Relaxed crystal structures

SrSnO3 (Pnma), relaxed in HSE06:
{"group": "Pbnm", "cell": {"a": 5.707, "b": 5.724, "c": 8.073}, "sites": [["Sr", "4c", 0.9941, 0.0279, 0.25], ["Sn", "4b", 0.5, 0, 0], ["O", "4c", 0.0678, 0.4855, 0.25], ["O", "8d", 0.7169, 0.2827, 0.0357]]}

SrCaSn2O6 (Pmc21), relaxed in HSE06:
{"group": "Pmc2_1", "cell": {"a": 7.993, "b": 5.608, "c": 5.705}, "sites": [["Ca", "2a", 0, 0.7424, 0.045], ["Sr", "2b", 0.5, 0.7611, 0.9595], ["Sn", "4c", 0.2457, 0.2492, -0.0017], ["O", "2a", 0, 0.8455, 0.4618], ["O", "2b", 0.5, 0.6756, 0.5149], ["O", "4c", 0.1983, 0.4552, 0.2909], ["O", "4c", 0.2877, 0.0438, 0.7056]]}

SrSnO3 (Cmcm), relaxed in HSE06:
{"group": "Cmcm", "cell": {"a": 3.181, "b": 10.784, "c": 7.685}, "sites": [["Sr", "4c", 0, 0.257, 0.25], ["Sn", "4a", 0, 0, 0], ["O", "4c", 0, 0.9335, 0.25], ["O", "8f", 0, 0.6244, 0.049]]}

SrCaSn2O6 (Pmmn), relaxed in HSE06:
{"group": "Pmmn", "origin": 2, "cell": {"a": 3.151, "b": 7.603, "c": 10.584}, "sites": [["Sr", "2b", 0.75, 0.25, 0.0063], ["Ca", "2a", 0.25, 0.25, 0.5092], ["Sn", "4e", 0.25, 0.001, 0.2575], ["O", "2a", 0.25, 0.25, 0.1856], ["O", "2b", 0.75, 0.25, 0.6698], ["O", "4e", 0.75, 0.0532, 0.3833], ["O", "4e", 0.25, 0.0515, 0.8697]]}

Sr3Ca3HfSn5O18 (P21/m), relaxed in HSE06:
{"group": "P2_1/m", "cell": {"a": 7.619, "b": 9.465, "c": 10.596, "beta": 89.98}, "sites": [["Sr", "2e", 0.2519, 0.25, 0.0079], ["Sr", "4f", 0.2491, 0.5834, 0.0066], ["Ca", "2e", 0.7463, 0.25, 0.4888], ["Ca", "4f", 0.7509, 0.5831, 0.4912], ["Hf", "2e", 0.9982, 0.25, 0.7421], ["Sn", "4f", 0.9987, 0.5837, 0.7427], ["Sn", "2e", 0.5002, 0.25, 0.7423], ["Sn", "4f", 0.5007, 0.583, 0.7427], ["O", "2e", 0.7479, 0.25, 0.8133], ["O", "4f", 0.7501, 0.5831, 0.814], ["O", "2e", 0.2519, 0.25, 0.6694], ["O", "4f", 0.2493, 0.5828, 0.6704], ["O", "2e", 0.053, 0.25, 0.3832], ["O", "4f", 0.0554, 0.5828, 0.3835], ["O", "2e", 0.4481, 0.25, 0.3828], ["O", "4f", 0.4466, 0.5827, 0.3832], ["O", "2e", 0.949, 0.25, 0.1303], ["O", "4f", 0.948, 0.5831, 0.1295], ["O", "2e", 0.5516, 0.25, 0.1305], ["O", "4f", 0.5524, 0.5829, 0.1304]]}

SrSn2O5 (Cmcm), relaxed in HSE06:
{"group": "Cmcm", "cell": {"a": 3.164, "b": 11.188, "c": 12.403}, "sites": [["Sr", "4c", 0, 0.5605, 0.25], ["Sn", "8f", 0, 0.3081, 0.1015], ["O", "4c", 0, 0.2299, 0.25], ["O", "8f", 0, 0.9213, 0.1316], ["O", "8f", 0, 0.6863, 0.0662]]}

Sr3Ca2YAlSn5O18 (P21/m), relaxed in HSE06:
{"group": "P2_1/m", "cell": {"a": 7.523, "b": 9.378, "c": 10.45, "beta": 89.92}, "sites": [["Sr", "2e", 0.2437, 0.25, 0.0019], ["Sr", "4f", 0.2452, 0.5851, 0.0115], ["Y", "2e", 0.762, 0.25, 0.507], ["Ca", "4f", 0.7564, 0.5909, 0.4872], ["Al", "2e", 1.0018, 0.25, 0.7473], ["Sn", "4f", 1, 0.5771, 0.7415], ["Sn", "2e", 0.4982, 0.25, 0.7456], ["Sn", "4f", 0.5009, 0.5838, 0.7402], ["O", "2e", 0.7585, 0.25, 0.8028], ["O", "4f", 0.75, 0.586, 0.8112], ["O", "2e", 0.2413, 0.25, 0.6801], ["O", "4f", 0.2501, 0.5881, 0.6598], ["O", "2e", 0.047, 0.25, 0.388], ["O", "4f", 0.0528, 0.593, 0.3837], ["O", "2e", 0.449, 0.25, 0.3894], ["O", "4f", 0.4447, 0.5862, 0.3872], ["O", "2e", 0.9464, 0.25, 0.1331], ["O", "4f", 0.9495, 0.5896, 0.1347], ["O", "2e", 0.5545, 0.25, 0.1323], ["O", "4f", 0.5513, 0.5802, 0.1297]]}

Sr3CaY2MgSn5O18 (P21/m), relaxed in HSE06:
{"group": "P2_1/m", "cell": {"a": 7.552, "b": 9.49, "c": 10.481, "beta": 90.26}, "sites": [["Sr", "2e", 0.242, 0.25, -0.001], ["Sr", "4f", 0.2444, 0.5853, 0.0148], ["Ca", "2e", 0.7684, 0.25, 0.505], ["Y", "4f", 0.7584, 0.5805, 0.4929], ["Mg", "2e", 1.0012, 0.25, 0.7464], ["Sn", "4f", 1.0012, 0.579, 0.7462], ["Sn", "2e", 0.5022, 0.25, 0.7399], ["Sn", "4f", 0.4988, 0.5852, 0.743], ["O", "2e", 0.7482, 0.25, 0.803], ["O", "4f", 0.7484, 0.587, 0.8121], ["O", "2e", 0.2552, 0.25, 0.6556], ["O", "4f", 0.2505, 0.5846, 0.6608], ["O", "2e", 0.0599, 0.25, 0.39], ["O", "4f", 0.0511, 0.5714, 0.3923], ["O", "2e", 0.4382, 0.25, 0.3889], ["O", "4f", 0.4478, 0.5762, 0.3906], ["O", "2e", 0.9455, 0.25, 0.1343], ["O", "4f", 0.9449, 0.5776, 0.128], ["O", "2e", 0.5561, 0.25, 0.1327], ["O", "4f", 0.5549, 0.5823, 0.1346]]}

LiSr3Y3Sn5O18 (P21/m), relaxed in HSE06:
{"group": "P2_1/m", "cell": {"a": 7.558, "b": 9.541, "c": 10.37, "beta": 90.25}, "sites": [["Sr", "2e", 0.2363, 0.25, 0.9985], ["Sr", "4f", 0.2406, 0.587, 0.0209], ["Y", "2e", 0.7895, 0.25, 0.5315], ["Y", "4f", 0.7549, 0.5841, 0.4923], ["Li", "2e", 0.0139, 0.25, 0.7637], ["Sn", "4f", 0.0041, 0.5772, 0.7457], ["Sn", "2e", 0.4965, 0.25, 0.7427], ["Sn", "4f", 0.4977, 0.5862, 0.7416], ["O", "2e", 0.7501, 0.25, 0.7841], ["O", "4f", 0.7489, 0.5886, 0.808], ["O", "2e", 0.2576, 0.25, 0.6566], ["O", "4f", 0.2508, 0.5905, 0.6524], ["O", "2e", 0.0532, 0.25, 0.3981], ["O", "4f", 0.0548, 0.5665, 0.3967], ["O", "2e", 0.4361, 0.25, 0.3908], ["O", "4f", 0.4457, 0.5767, 0.3929], ["O", "2e", 0.9449, 0.25, 0.1368], ["O", "4f", 0.9404, 0.5699, 0.1232], ["O", "2e", 0.5572, 0.25, 0.1333], ["O", "4f", 0.5542, 0.5805, 0.1343]]}

Sr3Ca2LuAlSn5O18 (P21/m), relaxed in HSE06:
{"group": "P2_1/m", "cell": {"a": 7.513, "b": 9.363, "c": 10.431, "beta": 89.88}, "sites": [["Sr", "2e", 0.2439, 0.25, 0.0015], ["Sr", "4f", 0.2452, 0.585, 0.0114], ["Lu", "2e", 0.7644, 0.25, 0.506], ["Ca", "4f", 0.7559, 0.5905, 0.4879], ["Al", "2e", 0.0014, 0.25, 0.7461], ["Sn", "4f", 0.0002, 0.5769, 0.7409], ["Sn", "2e", 0.4996, 0.25, 0.7445], ["Sn", "4f", 0.501, 0.5838, 0.7394], ["O", "2e", 0.7589, 0.25, 0.8039], ["O", "4f", 0.7502, 0.5862, 0.8107], ["O", "2e", 0.242, 0.25, 0.6796], ["O", "4f", 0.2503, 0.5893, 0.6578], ["O", "2e", 0.0454, 0.25, 0.389], ["O", "4f", 0.0536, 0.5944, 0.3844], ["O", "2e", 0.4483, 0.25, 0.39], ["O", "4f", 0.4425, 0.5869, 0.3884], ["O", "2e", 0.9462, 0.25, 0.1335], ["O", "4f", 0.9489, 0.5893, 0.1353], ["O", "2e", 0.5547, 0.25, 0.1327], ["O", "4f", 0.5513, 0.58, 0.1304]]}

Sr3Ca2YAlSn5O18 (P21/m), relaxed in HSEsol:
{"group": "P2_1/m", "cell": {"a": 7.464, "b": 9.307, "c": 10.348, "beta": 89.94}, "sites": [["Sr", "2e", 0.2443, 0.25, 0.0016], ["Sr", "4f", 0.2451, 0.5852, 0.0109], ["Y", "2e", 0.7608, 0.25, 0.5076], ["Ca", "4f", 0.7567, 0.5907, 0.4882], ["Al", "2e", 0.002, 0.25, 0.7473], ["Sn", "4f", 0.0001, 0.5772, 0.7416], ["Sn", "2e", 0.4977, 0.25, 0.7456], ["Sn", "4f", 0.5006, 0.5837, 0.7402], ["O", "2e", 0.7584, 0.25, 0.802], ["O", "4f", 0.7498, 0.586, 0.8114], ["O", "2e", 0.241, 0.25, 0.68], ["O", "4f", 0.2502, 0.5881, 0.6599], ["O", "2e", 0.0473, 0.25, 0.3884], ["O", "4f", 0.053, 0.5926, 0.3842], ["O", "2e", 0.4491, 0.25, 0.3902], ["O", "4f", 0.4449, 0.5861, 0.3879], ["O", "2e", 0.9462, 0.25, 0.1325], ["O", "4f", 0.9492, 0.5896, 0.1341], ["O", "2e", 0.5548, 0.25, 0.1315], ["O", "4f", 0.5515, 0.5803, 0.129]]}

Sr3Ca2YAlSn5O18 (P21), relaxed in HSE06:
{"group": "P2_1", "cell": {"a": 16.648, "b": 5.642, "c": 7.927, "beta": 89.97}, "sites": [["Y", "2a", 0.246, 0.065, -0.0138], ["Ca", "2a", 0.5871, 0.0376, 0.0049], ["Ca", "2a", 0.9097, 0.0455, 0.0109], ["Sr", "2a", 0.2548, 0.9608, 0.5109], ["Sr", "2a", 0.5901, 0.961, 0.4903], ["Sr", "2a", 0.9156, 0.9628, 0.4964], ["Sn", "2a", 0.0822, 0.9983, 0.2455], ["Sn", "2a", 0.4171, 0.9959, 0.2454], ["Al", "2a", 0.7476, 1.0034, 0.2454], ["Sn", "2a", 0.0843, 0.999, 0.7524], ["Sn", "2a", 0.4151, 0.9945, 0.7553], ["Sn", "2a", 0.7496, 1.0021, 0.7514], ["O", "2a", 0.2751, 0.4626, 0.9936], ["O", "2a", 0.6207, 0.4655, -0.0013], ["O", "2a", 0.9483, 0.4641, 0.0011], ["O", "2a", 0.2305, 0.5117, 0.5071], ["O", "2a", 0.5604, 0.5141, 0.4991], ["O", "2a", 0.8901, 0.5137, 0.5024], ["O", "2a", 0.1525, 0.2897, 0.1908], ["O", "2a", 0.4859, 0.2883, 0.1946], ["O", "2a", 0.8151, 0.2858, 0.1994], ["O", "2a", 0.1588, 0.2864, 0.7992], ["O", "2a", 0.4838, 0.291, 0.8026], ["O", "2a", 0.8158, 0.3007, 0.8087], ["O", "2a", 0.0141, 0.7055, 0.2916], ["O", "2a", 0.3514, 0.6957, 0.2843], ["O", "2a", 0.6841, 0.7115, 0.2707], ["O", "2a", 0.0164, 0.703, 0.7126], ["O", "2a", 0.3439, 0.6999, 0.7226], ["O", "2a", 0.6847, 0.6948, 0.7236]]}

Sr3Ca2YAlSn5O18 (P3), relaxed in HSE06:
{"group": "P3", "cell": {"a": 5.502, "c": 15.642}, "sites": [["Sn", "1a", 0, 0, 0.162], ["Ca", "1a", 0, 0, 0.3744], ["Ca", "1a", 0, 0, 0.6183], ["Sn", "1a", 0, 0, 0.831], ["Sn", "1c", "2/3", "1/3", 0.4788], ["Sr", "1c", "2/3", "1/3", 0.6822], ["Sr", "1c", "2/3", "1/3", 0.9615], ["Sn", "1c", "2/3", "1/3", 0.1806], ["Sn", "1b", "1/3", "2/3", 0.8132], ["Sr", "1b", "1/3", "2/3", 0.0293], ["Y", "1b", "1/3", "2/3", 0.3125], ["Al", "1b", "1/3", "2/3", 0.5045], ["O", "3d", 0.3162, 0.0257, 0.2451], ["O", "3d", 1.0018, 0.3804, 0.5565], ["O", "3d", 0.6525, 0.721, 0.8993], ["O", "3d", 0.6826, 0.9464, 0.7474], ["O", "3d", 0.3485, 0.28, 0.0973], ["O", "3d", 0.0274, 0.6237, 0.4144]]}
